Relaxed surfaces of RbSbTeO6 (Imma)

Miller indices refer to the conventional cell with roughly a = 7.2 Å, b = 7.2 Å, c = 10.2 Å. A slab's termination, or an adsorbate's site, needn't be the most stable one. Unless it was free, the lattice is the bulk crystal's, which may come from another functional.

A (001) slab (48 O, 8 Rb, 8 Sb and 8 Te atoms), relaxed in r2SCAN with the first 24 atoms held:
72
Lattice="7.2228 0 0 0 14.333 0 0 0 25.5564" pbc="T T F"
Sb 0 0 11.208
Sb 0 3.583 11.208
Sb 0 7.167 11.208
Sb 0 10.75 11.208
O 0 1.792 11.968
O 0 8.958 11.968
Rb 3.611 1.792 12.511
O 1.45 3.987 12.501
O 5.772 3.987 12.501
O 1.45 6.763 12.501
O 5.772 6.763 12.501
Rb 3.611 8.958 12.511
O 1.45 11.153 12.501
O 5.772 11.153 12.501
O 1.45 13.93 12.501
O 5.772 13.93 12.501
O 3.611 5.375 13.046
O 3.611 12.541 13.046
Te 1.806 5.375 13.756
Te 5.417 5.375 13.756
Te 1.806 12.541 13.756
Te 5.417 12.541 13.756
O 0 5.375 14.466
O 0 12.541 14.466
O 0 1.792 8.064
O 0 8.958 8.064
Te 1.855 1.792 8.744
Te 5.367 1.792 8.744
Te 1.855 8.958 8.744
Te 5.367 8.958 8.744
O 3.611 1.792 9.72
O 3.611 8.958 9.72
O 1.464 0.34 9.9
O 5.758 0.34 9.901
O 1.464 3.244 9.9
O 5.758 3.243 9.901
O 1.464 7.506 9.9
O 5.758 7.506 9.901
O 1.464 10.41 9.9
O 5.758 10.41 9.901
Rb 3.612 5.375 10.233
Rb 3.612 12.541 10.233
O -0.001 5.375 10.501
O -0.001 12.541 10.501
Rb 7.218 1.792 15.075
O 2.117 4.012 15.054
O 5.103 4.012 15.053
O 2.117 6.738 15.054
O 5.103 6.738 15.053
Rb 7.218 8.958 15.075
O 2.117 11.178 15.054
O 5.103 11.179 15.053
O 2.117 13.905 15.054
O 5.103 13.904 15.053
O 3.611 1.792 15.204
O 3.611 8.958 15.204
Sb 3.613 0.129 16.244
Sb 3.613 3.455 16.244
Sb 3.613 7.295 16.244
Sb 3.613 10.621 16.244
O 3.59 5.375 17.077
O 3.59 12.541 17.077
Rb 0.126 5.375 17.321
Rb 0.126 12.541 17.321
O 2.16 1.051 17.39
O 5.06 1.051 17.392
O 2.16 2.532 17.39
O 5.06 2.532 17.392
O 2.16 8.217 17.39
O 5.06 8.218 17.392
O 2.16 9.699 17.39
O 5.06 9.699 17.392

A (101) slab (48 O, 8 Rb, 8 Sb and 8 Te atoms), relaxed in r2SCAN with the first 30 atoms held:
72
Lattice="7.2005 0 0 -0.0678 12.4322 0 0 0 27.7331" pbc="T T F"
Sb 0 0 11.959
Te 3.6 0 11.959
Sb 1.783 3.108 11.959
Te -0.034 6.216 11.959
Sb 3.566 6.216 11.959
Sb 5.35 9.324 11.959
O 3.225 1.816 12.395
O 0.354 1.862 12.398
O 5.41 5.624 12.395
O 6.791 8.032 12.395
O 3.92 8.079 12.398
O 1.776 11.84 12.395
O 0.369 5.985 13.843
O 3.936 12.201 13.843
O 1.796 3.566 13.89
O 3.178 5.974 13.89
O 5.363 9.782 13.89
O 6.744 12.19 13.89
Rb 5.408 3.094 14.152
Rb 1.774 9.31 14.152
Te 1.777 5.177 14.906
Te 5.344 11.393 14.906
Rb 1.781 1.044 15.659
Rb 5.347 7.26 15.659
O 5.393 0.572 15.921
O 0.377 4.38 15.921
O 1.759 6.788 15.921
O 3.943 10.596 15.921
O 3.186 4.369 15.968
O 6.752 10.585 15.968
O 6.179 6.863 7.632
O 7.138 1.986 8.074
O 3.697 8.181 8.182
Rb 1.466 5.551 8.459
Rb 5.156 11.512 8.708
Te 1.413 1.253 8.872
Te 5.124 7.388 8.999
O 0.362 0.122 10.003
O 1.779 2.759 9.989
O 3.992 6.228 9.995
O 5.544 8.952 9.995
O 3.176 0.248 10.142
Rb 5.347 3.134 10.112
O 6.673 6.502 10.123
Rb 1.719 9.378 10.109
O 0.348 4.405 11.526
O 1.736 6.804 11.485
O 3.926 10.588 11.535
O 5.381 0.587 11.559
O 3.214 4.349 11.569
O 6.781 10.569 11.563
O 0.328 8.544 17.106
O 5.327 4.668 17.218
O 3.909 2.238 17.275
O 1.726 11.018 17.385
O 3.131 8.533 17.674
Sb 5.296 0.991 17.82
Sb 7.124 4.193 17.788
Te -0.042 10.286 17.842
Sb 3.552 10.379 17.801
Sb 1.637 7.24 17.895
O 6.716 2.281 18.012
Te 3.555 4.121 17.951
O 1.706 3.538 18.25
O 3.09 5.982 18.3
O 5.357 9.727 18.311
O 6.694 12.131 18.308
O 0.2 5.992 18.398
O 3.873 12.178 18.494
O 4.256 3.703 19.55
O 1.045 9.595 19.479
O 1.017 8.212 19.633

A (112) slab (36 O, 6 Rb, 6 Sb and 6 Te atoms), relaxed in r2SCAN with the first 24 atoms held:
54
Lattice="7.2005 0 0 0.0563 10.1747 0 0 0 26.7328" pbc="T T F"
O 2.205 6.337 11.585
O 5.076 6.373 11.555
O 1.462 8.917 11.582
O 5.854 8.881 11.55
Sb 3.634 5.067 11.949
Te 0.062 10.155 11.949
O 5.806 1.218 12.315
O 1.414 1.254 12.347
O 2.192 3.762 12.342
O 5.063 3.798 12.312
O 3.574 1.798 13.737
Te 1.817 2.534 13.749
Sb 5.417 2.534 13.749
Rb 0.059 6.349 13.728
O 7.244 9.429 13.709
O 0.06 3.269 13.761
O 3.647 5.813 13.788
Rb 3.632 8.893 13.769
O 1.442 1.306 15.155
O 5.771 1.27 15.185
O 2.22 3.813 15.15
O 5.029 3.85 15.183
Sb 0 0 15.549
Te 3.628 5.087 15.549
O 6.963 1.15 7.197
O 2.045 3.433 8.3
Te 3.281 4.772 8.35
Sb 7.238 10.064 8.462
O 2.083 6.214 8.737
O 1.57 8.966 8.677
O 4.971 6.366 8.785
O 5.685 9.009 8.771
Rb 6.981 4.081 9.796
Rb 3.367 1.234 10.03
O 3.765 4.261 10.15
O 7.205 7.006 10.132
Sb 1.864 7.59 10.111
Te 5.387 7.581 10.089
O 0.063 0.798 10.193
O 3.649 8.387 10.265
O 1.414 8.771 15.545
O 2.135 6.289 15.907
O 5.007 6.566 15.86
O 5.754 9.131 16.436
Rb 0.025 3.969 16.981
Rb 3.572 1.479 17.065
Sb 1.699 7.753 17.091
O 3.717 4.633 17.317
O 7.197 6.795 17.305
Te 5.364 7.565 17.429
O 0.726 0.321 17.46
O 3.512 8.311 17.494
O 0.764 9.259 18.18
O 5.345 7.332 19.195

A (103) slab (48 O, 8 Rb, 8 Sb and 8 Te atoms), relaxed in r2SCAN with the first 29 atoms held:
72
Lattice="7.1665 0 0 -3.5833 11.9727 0 0 0 27.5971" pbc="T T F"
O -1.792 10.586 11.585
Te 1.792 0.55 11.711
Sb 0 6.536 11.711
Sb 3.583 6.536 11.711
O 1.792 2.486 11.837
Rb 1.792 10.359 12.069
O 0.403 4.673 12.264
O 3.18 4.673 12.264
O -1.792 6.213 12.399
O 0.403 0.337 12.998
O 3.18 0.337 12.998
Te 1.792 3.818 13.248
O 0.403 7.298 13.499
O 3.18 7.298 13.499
O 5.375 1.423 14.098
O 0.403 2.962 14.233
O 3.18 2.962 14.233
Rb -1.792 9.25 14.428
O 1.792 5.149 14.66
Sb 0 1.099 14.785
Sb 3.583 1.099 14.785
Te 1.792 7.086 14.785
O 1.792 9.022 14.911
Rb 5.375 4.922 15.143
O 0.403 11.209 15.338
O 3.18 11.209 15.338
O 1.792 0.776 15.473
O 0.403 6.873 16.072
O 3.18 6.873 16.072
O 4.441 0.554 7.101
O 6.309 0.555 7.101
O 1.792 0.434 7.996
Te 5.375 5.489 8.732
Rb 1.792 8.25 8.68
Sb 0.015 11.965 8.722
Sb 3.568 11.965 8.722
O -1.792 7.873 8.792
O 5.375 3.67 8.912
O -0.382 10.122 9.121
O 3.965 10.122 9.121
Rb 1.792 3.671 9.345
O 1.792 11.649 9.526
O -0.288 5.764 9.888
O 3.871 5.764 9.888
Te -1.792 9.17 10.098
O 0.408 0.903 10.394
O 3.175 0.903 10.394
O 1.792 6.87 11.046
O -0.379 8.41 11.145
O 3.962 8.41 11.145
Rb 5.375 2.715 11.613
Te 1.792 10.388 16.357
O -0.418 1.871 16.526
O 4.001 1.871 16.526
O -1.792 7.638 16.986
O 0.34 9.521 17.28
O 3.243 9.521 17.28
Rb 1.792 3.579 17.522
O 5.375 3.798 17.658
Sb -0.028 7.669 17.842
Sb 3.612 7.669 17.842
O 1.792 11.714 17.755
Te 5.375 1.713 17.897
Rb -1.792 11.668 18.433
O 1.792 7.495 18.591
O -0.315 5.848 18.691
O 3.898 5.848 18.691
O -0.411 1.89 19.11
O 3.995 1.89 19.11
Te 5.375 4.802 19.219
O -2.497 8.494 19.46
O -1.087 8.494 19.46
